Relaxed point defects in BaAuGa (P63/mmc)

Each is one defect in a periodic cell, named by the atoms that it adds and removes. Nearby atoms may have rearranged, and its site needn't be the most stable one. Unless it was free, the lattice is the bulk crystal's, which may come from another functional.

One Ga vacancy (Au16Ba16Ga15, net moment 0.7 μB), relaxed in r2SCAN:
47
Lattice="9.1621 7.8282 0 0 -7.8282 -9.5464 -18.3242 -15.6563 -19.0928" pbc="T T T"
Ga -13.743 -18.273 -26.253
Au -11.449 -16.955 -26.254
Ba -9.162 -15.654 -23.82
Ba -6.874 -11.733 -23.795
Ga -11.414 -17.026 -21.479
Ga -15.958 -16.924 -21.479
Au -11.68 -14.464 -21.479
Au -4.562 -10.422 -21.479
Au -9.162 -10.19 -21.479
Ba -11.45 -11.733 -19.164
Ba -6.874 -11.733 -19.164
Ba -9.162 -15.654 -19.138
Ba -4.592 -7.824 -19.046
Au -9.162 -13.023 -16.799
Ga -2.276 -6.507 -16.763
Au -13.743 -13.042 -16.706
Ga -9.162 -10.426 -16.745
Ga -4.581 -10.445 -16.706
Au -6.875 -9.127 -16.708
Au -2.287 -9.127 -16.705
Ga -6.886 -6.507 -16.65
Ba -11.438 -11.744 -14.361
Ba -6.886 -11.744 -14.361
Ba -4.57 -7.824 -14.366
Ba 0 -7.796 -14.357
Ga -6.91 -9.198 -11.933
Ga -2.366 -9.096 -11.933
Au -6.645 -6.636 -11.933
Au -2.288 -6.51 -11.933
Ga -4.515 -5.165 -11.933
Ga 0 -5.239 -11.933
Au 0 -2.656 -11.933
Au 4.562 -2.594 -11.933
Ba 0 -7.796 -9.509
Ba -2.276 -3.916 -9.505
Ba 2.276 -3.916 -9.505
Ba 4.592 0.004 -9.5
Au -4.581 -5.214 -7.16
Au 2.287 -1.299 -7.158
Ga 2.276 1.321 -7.216
Au 0 -5.195 -7.067
Ga 0 -2.598 -7.121
Ga 6.886 1.321 -7.103
Ba 4.57 0.004 -4.82
Ba 6.874 3.924 -4.702
Au 2.288 1.318 -2.387
Ga 4.515 2.663 -2.387
